Relaxed structures from a DFT study of Be on Ga's site at the perfect screw dislocation in GaP (F-43m)

They can include metastable forms and reference structures, such as a clean host or a free molecule. Learned potentials proposed many of the starting structures, and made any amorphous part.

The defect in the dipole's cell (BeGa287P288), relaxed in r2SCAN:
576
Lattice="20.4179 -18.8984 1.9269 19.8643 18.8984 -1.9277 0 0 15.4207" pbc="T T T"
Ga 28.949 9.831 -0.941
P 13.309 8.988 -0.717
P 26.707 9.094 -0.732
Ga 13.304 6.629 -0.646
Ga 15.531 9.795 -0.576
Ga 22.234 9.864 -0.55
Ga 24.45 13.034 -0.578
P 17.796 5.891 -0.483
P 24.487 5.941 -0.544
Ga 20.019 6.697 -0.468
P 20.008 9.059 -0.511
P 15.527 12.157 -0.547
P 22.223 12.227 -0.492
Ga 17.749 12.961 -0.46
Ga 17.826 3.532 -0.34
P 17.728 15.32 -0.318
Ga 19.938 16.138 -0.291
Ga 39.138 0.385 0.013
P 19.863 18.494 -0.037
Ga 5.56 0.46 0.095
Ga 28.874 0.519 0.207
P 24.707 -3.512 0.377
Ga 13.575 -2.843 0.369
P 5.472 2.807 0.369
Ga 34.58 3.46 0.402
Ga 26.935 -2.699 0.466
P 32.364 2.621 0.554
Ga 7.697 3.558 0.608
Ga 11.35 -6.055 0.742
P 11.393 -3.735 0.661
P 7.699 5.929 0.711
P 29.223 -6.672 0.811
Ga 30.089 6.671 0.856
P 9.938 9.041 0.949
P 30.086 9.039 0.939
Ga 9.931 6.675 1.028
P 9.089 -6.704 1.07
Ga 31.442 -5.892 1.151
P 31.419 -3.5 1.239
Ga 27.847 3.665 1.234
P 27.832 5.997 1.164
Ga 12.177 9.789 1.165
Ga 25.593 9.88 1.235
P 12.236 2.681 1.295
P 14.438 5.86 1.325
P 25.591 12.249 1.304
Ga 6.765 -2.663 1.449
Ga 16.663 6.661 1.422
Ga 23.37 6.725 1.392
P 16.654 9.024 1.369
P 23.361 9.088 1.362
Ga 18.879 9.827 1.417
Ga 14.403 12.939 1.371
P 4.553 -3.499 1.516
Ga 33.667 -2.798 1.515
P 10.301 -0.552 1.503
P 25.637 2.796 1.519
Ga 14.452 3.497 1.471
P 21.144 5.919 1.467
P 18.867 12.188 1.464
Ga 21.089 12.996 1.459
P 18.952 2.743 1.623
Ga 21.168 3.557 1.607
P 21.056 15.355 1.611
P 33.52 -0.45 1.81
Ga 12.439 0.355 1.846
Ga 25.598 0.425 1.832
P 23.414 -0.379 1.913
Ga 2.19 0.421 1.921
Ga 19.032 0.389 1.901
Ga 35.763 0.354 1.92
P 16.825 -0.432 1.951
P 6.683 -0.324 2.003
P 19.22 -16.157 2.199
Ga 21.433 -15.339 2.215
P 21.338 -3.545 2.204
Ga 16.886 -2.791 2.192
Ga 23.554 -2.727 2.243
P 14.673 -3.605 2.316
P 35.726 2.703 2.289
Ga 4.357 3.587 2.309
P 21.413 -12.977 2.351
Ga 16.931 -12.255 2.394
Ga 23.635 -12.172 2.424
P 16.931 -9.888 2.447
Ga 19.154 -9.079 2.399
P 19.147 -6.715 2.351
Ga 14.683 -5.966 2.445
Ga 21.369 -5.905 2.356
P 14.708 -13.064 2.489
P 23.635 -9.808 2.453
P 25.866 -6.637 2.51
P 28.131 -3.481 2.526
Ga 10.195 -2.802 2.499
Ga 25.861 -8.999 2.582
P 8.822 2.887 2.622
Ga 31.23 3.484 2.607
Ga 12.459 -9.114 2.651
P 12.461 -6.756 2.667
Ga 28.107 -5.856 2.685
P 31.224 5.858 2.722
Ga 28.898 0.556 2.834
Ga 8.741 0.565 2.894
Ga 28.954 9.847 2.915
P 11.077 5.873 3.022
P 32.599 -6.753 3.074
Ga 7.965 -5.865 3.057
P 28.974 2.878 3.119
Ga 11.075 3.501 3.12
Ga 26.718 6.733 3.141
P 13.297 9.02 3.142
P 26.715 9.096 3.136
P 7.986 -3.487 3.217
Ga 30.346 -2.794 3.243
Ga 13.306 6.654 3.212
P 24.49 5.947 3.314
P 20.006 9.052 3.342
Ga 15.527 9.805 3.281
Ga 22.232 9.857 3.305
P 15.518 12.167 3.316
Ga 24.449 13.025 3.271
P 34.809 -3.601 3.426
Ga 24.513 3.586 3.436
P 17.79 5.88 3.371
Ga 20.014 6.69 3.385
P 22.223 12.22 3.36
Ga 17.741 12.968 3.399
Ga 37.022 -2.79 3.55
Ga 3.404 -2.724 3.501
P 15.59 2.704 3.456
Ga 17.813 3.518 3.516
P 17.712 15.328 3.544
P 22.295 2.777 3.552
Ga 19.925 16.144 3.571
P 26.837 -0.325 3.743
P 3.259 -0.377 3.832
P 20.154 -0.404 3.85
P 36.96 -0.433 3.793
Ga 15.631 0.357 3.82
Ga 22.348 0.422 3.823
Ga 39.162 0.385 3.843
P 19.837 18.499 3.84
P 13.383 -0.458 3.919
Ga 32.587 0.349 3.898
Ga 5.441 0.427 3.917
P 22.561 -16.122 4.12
P 18.011 -3.579 4.131
Ga 20.223 -2.76 4.105
Ga 18.082 -15.384 4.156
P 24.699 -3.497 4.229
Ga 13.524 -2.809 4.223
P 30.447 -0.551 4.247
P 5.483 2.799 4.227
P 18.064 -13.02 4.302
Ga 20.286 -12.208 4.286
P 20.282 -9.844 4.328
P 22.501 -6.671 4.307
Ga 18.031 -5.941 4.274
Ga 26.915 -2.663 4.3
Ga 34.594 3.488 4.28
P 24.757 -12.952 4.357
Ga 15.813 -9.112 4.391
Ga 22.507 -9.036 4.365
P 15.811 -6.749 4.357
Ga 24.728 -5.862 4.396
P 32.379 2.675 4.448
Ga 13.591 -12.275 4.459
Ga 26.981 -12.164 4.528
P 13.592 -9.914 4.532
P 26.983 -9.806 4.532
P 11.278 -3.51 4.497
Ga 7.686 3.674 4.505
Ga 11.301 -5.907 4.59
P 7.682 6.005 4.58
P 29.23 -6.697 4.671
Ga 30.081 6.663 4.712
Ga 29.22 -9.056 4.753
P 30.082 9.032 4.789
P 9.94 9.051 4.808
P 9.082 -6.68 4.931
Ga 9.935 6.688 4.883
Ga 31.492 -6.048 5.001
P 27.847 5.921 5.031
P 31.536 -3.732 5.082
Ga 27.856 3.547 5.135
Ga 12.177 9.796 5.054
Ga 25.583 9.886 5.089
P 12.224 2.632 5.18
P 14.432 5.842 5.177
Ga 23.365 6.721 5.248
P 16.654 9.017 5.22
P 23.357 9.084 5.218
P 25.576 12.245 5.163
Ga 14.4 12.943 5.246
Ga 6.785 -2.7 5.277
Ga 14.445 3.472 5.334
P 21.14 5.919 5.322
Ga 16.658 6.653 5.276
Ga 18.88 9.825 5.269
P 18.872 12.188 5.314
Ga 21.095 12.998 5.31
P 4.56 -3.514 5.363
Ga 33.72 -2.838 5.379
P 25.625 2.804 5.376
Ga 8.713 0.523 5.513
P 18.951 2.743 5.474
Ga 21.167 3.56 5.458
P 21.068 15.36 5.459
P 33.775 -0.486 5.711
P 16.822 -0.439 5.747
Ga 19.019 0.386 5.726
Ga 25.721 0.456 5.656
P 6.575 -0.373 5.79
P 23.497 -0.364 5.766
Ga 2.181 0.421 5.811
Ga 35.927 0.356 5.789
Ga 12.35 0.319 5.915
Ga 16.878 -2.795 6.032
P 19.222 -16.159 6.05
Ga 21.435 -15.343 6.066
P 14.667 -3.612 6.139
P 21.35 -3.536 6.066
Ga 23.568 -2.714 6.107
P 35.755 2.7 6.143
Ga 4.353 3.586 6.15
P 21.415 -12.982 6.204
P 19.153 -6.709 6.211
Ga 21.376 -5.899 6.215
Ga 16.94 -12.244 6.254
Ga 23.637 -12.174 6.279
P 16.936 -9.879 6.308
P 23.631 -9.813 6.307
Ga 19.159 -9.073 6.257
Ga 14.68 -5.973 6.285
P 14.717 -13.045 6.357
Ga 25.86 -9.02 6.432
P 25.855 -6.658 6.36
P 28.091 -3.511 6.351
P 8.818 2.763 6.412
Ga 12.455 -9.119 6.474
P 12.453 -6.756 6.463
Ga 28.087 -5.872 6.529
Ga 31.191 3.489 6.508
Ga 10.195 -2.895 6.566
P 30.444 -0.57 6.557
P 31.209 5.862 6.584
Ga 28.95 9.829 6.772
Ga 7.946 -5.879 6.925
Ga 30.344 -2.891 6.893
P 10.288 -0.57 6.908
Ga 11.036 3.501 6.949
P 11.064 5.867 6.872
P 32.594 -6.746 6.992
P 28.97 2.754 7.045
Ga 26.711 6.74 6.97
P 13.309 8.986 6.995
P 26.707 9.094 6.979
P 7.947 -3.514 7.104
Ga 13.304 6.628 7.065
Ga 15.532 9.792 7.136
Ga 24.451 13.033 7.133
P 17.796 5.89 7.227
P 24.488 5.941 7.167
Ga 20.019 6.697 7.242
P 20.008 9.058 7.199
Ga 22.234 9.864 7.16
P 15.53 12.152 7.17
P 22.224 12.227 7.218
P 34.799 -3.6 7.328
Ga 3.418 -2.716 7.349
P 15.615 2.71 7.317
Ga 24.508 3.579 7.309
Ga 17.749 12.961 7.252
Ga 37.009 -2.789 7.424
P 22.287 2.776 7.405
Ga 17.826 3.532 7.37
P 17.728 15.318 7.395
Ga 19.937 16.137 7.421
Ga 32.516 0.288 7.598
P 3.344 -0.366 7.691
P 20.13 -0.4 7.693
P 26.734 -0.372 7.67
P 36.94 -0.439 7.726
Ga 15.79 0.367 7.671
Ga 22.342 0.419 7.651
Ga 39.135 0.383 7.736
P 19.867 18.492 7.679
P 13.64 -0.485 7.756
Ga 5.56 0.46 7.806
P 22.554 -16.12 7.981
Ga 18.096 -15.375 8.014
P 17.995 -3.573 7.984
Ga 20.21 -2.756 7.956
Ga 28.88 0.515 7.967
Ga 20.292 -12.206 8.141
Ga 18.022 -5.936 8.128
P 24.71 -3.511 8.088
Ga 13.575 -2.843 8.08
P 5.472 2.807 8.08
Ga 34.582 3.459 8.126
P 18.072 -13.015 8.157
P 24.759 -12.95 8.216
P 20.285 -9.844 8.183
Ga 15.804 -9.106 8.248
Ga 22.509 -9.037 8.221
P 15.798 -6.741 8.214
P 22.503 -6.676 8.164
Ga 26.939 -2.697 8.186
Ga 13.579 -12.26 8.322
Ga 24.729 -5.87 8.251
P 32.367 2.621 8.281
Ga 7.697 3.558 8.319
Ga 26.978 -12.144 8.413
P 13.573 -9.889 8.388
P 26.985 -9.788 8.401
P 11.393 -3.736 8.372
P 7.699 5.929 8.422
P 29.224 -6.671 8.523
Ga 11.35 -6.056 8.453
Ga 29.226 -9.039 8.612
Ga 30.089 6.668 8.582
Ga 9.93 6.675 8.739
P 9.938 9.041 8.66
P 30.086 9.038 8.653
P 9.09 -6.706 8.781
Ga 31.443 -5.891 8.865
P 27.831 5.997 8.876
Ga 12.178 9.79 8.875
Ga 25.593 9.881 8.946
P 31.424 -3.504 8.959
P 12.236 2.681 9.005
Ga 27.845 3.665 8.953
P 14.438 5.859 9.036
P 25.591 12.249 9.015
Ga 16.663 6.66 9.133
Ga 23.37 6.725 9.102
P 16.655 9.021 9.081
P 23.361 9.088 9.072
Ga 18.88 9.826 9.127
Ga 14.402 12.946 9.082
P 4.553 -3.5 9.226
Ga 33.661 -2.753 9.243
Ga 6.766 -2.663 9.159
P 10.301 -0.552 9.213
P 25.637 2.795 9.232
Ga 14.452 3.496 9.181
P 21.144 5.919 9.177
P 18.869 12.187 9.174
Ga 21.09 12.995 9.169
P 18.952 2.743 9.333
Ga 21.168 3.557 9.317
P 21.057 15.354 9.322
P 23.422 -0.377 9.627
Ga 2.192 0.421 9.633
Ga 12.439 0.355 9.556
Ga 19.031 0.389 9.611
Ga 25.611 0.424 9.55
P 16.825 -0.432 9.661
P 33.449 -0.437 9.655
P 6.684 -0.324 9.713
Ga 35.701 0.338 9.652
P 19.218 -16.158 9.915
Ga 21.431 -15.339 9.927
P 21.339 -3.545 9.914
Ga 16.886 -2.791 9.902
P 14.673 -3.605 10.026
Ga 23.556 -2.726 9.954
P 35.716 2.694 10.013
Ga 4.357 3.587 10.019
P 21.413 -12.977 10.062
Ga 16.932 -12.255 10.107
Ga 23.635 -12.171 10.135
Ga 19.155 -9.079 10.11
P 19.147 -6.715 10.062
Ga 21.369 -5.905 10.066
P 14.709 -13.065 10.203
P 16.931 -9.888 10.158
P 23.636 -9.806 10.164
P 25.871 -6.633 10.221
Ga 14.683 -5.966 10.156
P 28.146 -3.467 10.236
Ga 10.195 -2.802 10.209
Ga 25.862 -8.996 10.293
P 8.823 2.887 10.332
Ga 12.459 -9.115 10.364
P 12.461 -6.756 10.378
Ga 28.112 -5.842 10.395
Ga 31.248 3.458 10.369
P 31.227 5.842 10.44
Ga 28.942 0.546 10.59
Ga 8.741 0.565 10.605
Ga 28.954 9.848 10.628
P 11.077 5.874 10.732
P 32.6 -6.754 10.786
Ga 7.965 -5.865 10.767
P 28.974 2.876 10.832
Ga 11.075 3.501 10.831
P 26.714 9.096 10.847
P 7.986 -3.487 10.927
Ga 13.306 6.654 10.923
Ga 26.717 6.733 10.853
P 13.298 9.021 10.853
Ga 30.365 -2.739 10.958
P 24.489 5.947 11.025
Ga 15.527 9.805 10.991
Ga 22.232 9.857 11.015
P 15.519 12.166 11.023
Ga 24.449 13.025 10.982
P 34.807 -3.599 11.138
Ga 24.512 3.585 11.147
P 17.79 5.879 11.082
Ga 20.014 6.69 11.096
P 20.006 9.051 11.053
P 22.223 12.219 11.071
Ga 17.741 12.969 11.108
Ga 3.405 -2.724 11.211
P 15.589 2.704 11.166
Ga 17.813 3.517 11.226
Ga 37.016 -2.786 11.26
P 22.294 2.777 11.262
P 17.713 15.328 11.252
Ga 19.925 16.143 11.281
P 3.262 -0.377 11.542
P 36.953 -0.432 11.503
P 26.857 -0.324 11.461
Ga 15.63 0.357 11.53
Ga 22.348 0.421 11.532
P 19.84 18.499 11.544
P 13.383 -0.458 11.63
P 20.154 -0.404 11.559
Be 32.569 0.344 11.643
Ga 5.443 0.428 11.627
Ga 39.152 0.384 11.552
P 22.561 -16.122 11.831
P 18.01 -3.58 11.842
Ga 20.223 -2.761 11.815
Ga 18.068 -15.391 11.871
P 24.702 -3.497 11.939
Ga 13.524 -2.809 11.934
P 30.59 -0.5 11.918
P 5.484 2.799 11.937
P 18.061 -13.025 12.014
Ga 20.283 -12.211 11.998
P 20.281 -9.846 12.039
P 22.502 -6.672 12.017
Ga 18.03 -5.941 11.984
Ga 26.92 -2.662 12.008
Ga 34.542 3.458 11.997
P 24.757 -12.952 12.067
Ga 15.812 -9.114 12.102
Ga 22.506 -9.036 12.075
P 15.811 -6.751 12.068
Ga 24.729 -5.861 12.105
Ga 13.589 -12.279 12.176
Ga 26.982 -12.163 12.238
P 13.592 -9.917 12.243
P 26.984 -9.805 12.242
P 11.278 -3.51 12.207
P 32.375 2.543 12.161
Ga 7.687 3.675 12.214
Ga 11.3 -5.907 12.301
P 7.683 6.006 12.29
P 29.231 -6.693 12.379
Ga 30.085 6.659 12.423
Ga 29.22 -9.052 12.462
P 30.082 9.03 12.5
P 9.941 9.053 12.517
P 9.081 -6.679 12.642
Ga 9.935 6.689 12.593
Ga 31.491 -6.037 12.708
P 27.848 5.92 12.741
P 31.543 -3.724 12.782
Ga 27.856 3.545 12.842
Ga 12.177 9.799 12.763
Ga 25.582 9.886 12.8
P 12.224 2.633 12.89
P 14.432 5.842 12.887
P 16.654 9.018 12.93
P 23.356 9.084 12.928
P 25.575 12.245 12.874
Ga 14.399 12.95 12.946
Ga 6.785 -2.7 12.988
Ga 14.445 3.472 13.044
P 21.14 5.919 13.032
Ga 16.658 6.653 12.986
Ga 23.364 6.721 12.959
Ga 18.88 9.825 12.98
P 18.872 12.188 13.024
Ga 21.095 12.998 13.021
P 4.56 -3.514 13.073
Ga 33.711 -2.779 13.072
P 25.624 2.803 13.087
Ga 8.713 0.523 13.223
P 18.95 2.743 13.184
Ga 21.166 3.56 13.168
P 21.068 15.36 13.169
P 33.714 -0.422 13.283
Ga 19.017 0.386 13.435
Ga 25.719 0.455 13.361
P 6.576 -0.373 13.501
P 16.821 -0.44 13.457
P 23.496 -0.364 13.474
Ga 35.876 0.347 13.484
Ga 2.183 0.421 13.519
Ga 12.351 0.319 13.626
Ga 16.878 -2.795 13.742
P 19.219 -16.16 13.761
Ga 21.431 -15.345 13.776
P 14.666 -3.613 13.849
P 21.35 -3.537 13.776
Ga 23.567 -2.715 13.814
P 35.75 2.698 13.849
P 21.414 -12.983 13.915
P 19.151 -6.711 13.922
Ga 21.375 -5.9 13.925
Ga 4.353 3.586 13.859
Ga 16.929 -12.254 13.964
Ga 23.636 -12.174 13.989
P 16.932 -9.886 14.018
P 23.631 -9.813 14.017
Ga 19.156 -9.076 13.967
Ga 14.68 -5.974 13.996
P 14.709 -13.064 14.069
Ga 25.86 -9.02 14.142
P 25.855 -6.658 14.069
P 28.093 -3.511 14.058
P 8.818 2.763 14.122
Ga 12.454 -9.12 14.185
P 12.453 -6.757 14.173
Ga 28.087 -5.872 14.237
P 30.441 -0.562 14.219
Ga 31.22 3.465 14.156
Ga 10.195 -2.895 14.277
P 31.211 5.847 14.29
Ga 7.945 -5.877 14.635
Ga 30.345 -2.878 14.582
P 10.288 -0.569 14.618
P 11.064 5.868 14.582
P 32.593 -6.742 14.698
P 28.982 2.764 14.749
Ga 11.036 3.501 14.66
Ga 26.71 6.739 14.678
P 7.947 -3.513 14.814
P 34.798 -3.59 15.011
P 15.615 2.71 15.027
Ga 24.506 3.58 15.017
Ga 37.01 -2.789 15.13
Ga 3.418 -2.716 15.059
P 22.285 2.776 15.115
Ga 32.511 0.306 15.197
P 3.343 -0.366 15.401
P 20.127 -0.4 15.402
P 26.727 -0.373 15.377
P 36.942 -0.437 15.407
Ga 15.79 0.367 15.381
Ga 22.338 0.419 15.357
P 13.64 -0.485 15.467
P 22.555 -16.12 15.689
Ga 18.088 -15.376 15.722
P 17.994 -3.574 15.694
Ga 20.21 -2.757 15.665
Ga 20.29 -12.207 15.85
Ga 18.021 -5.937 15.838
P 18.071 -13.016 15.867
P 24.759 -12.95 15.925
P 20.284 -9.845 15.893
Ga 22.508 -9.038 15.931
P 15.798 -6.742 15.924
P 22.502 -6.677 15.874
Ga 13.574 -12.263 16.026
Ga 15.803 -9.108 15.957
Ga 24.729 -5.872 15.96
Ga 26.979 -12.144 16.123
P 13.572 -9.891 16.098
P 26.985 -9.789 16.111
Ga 29.227 -9.041 16.321
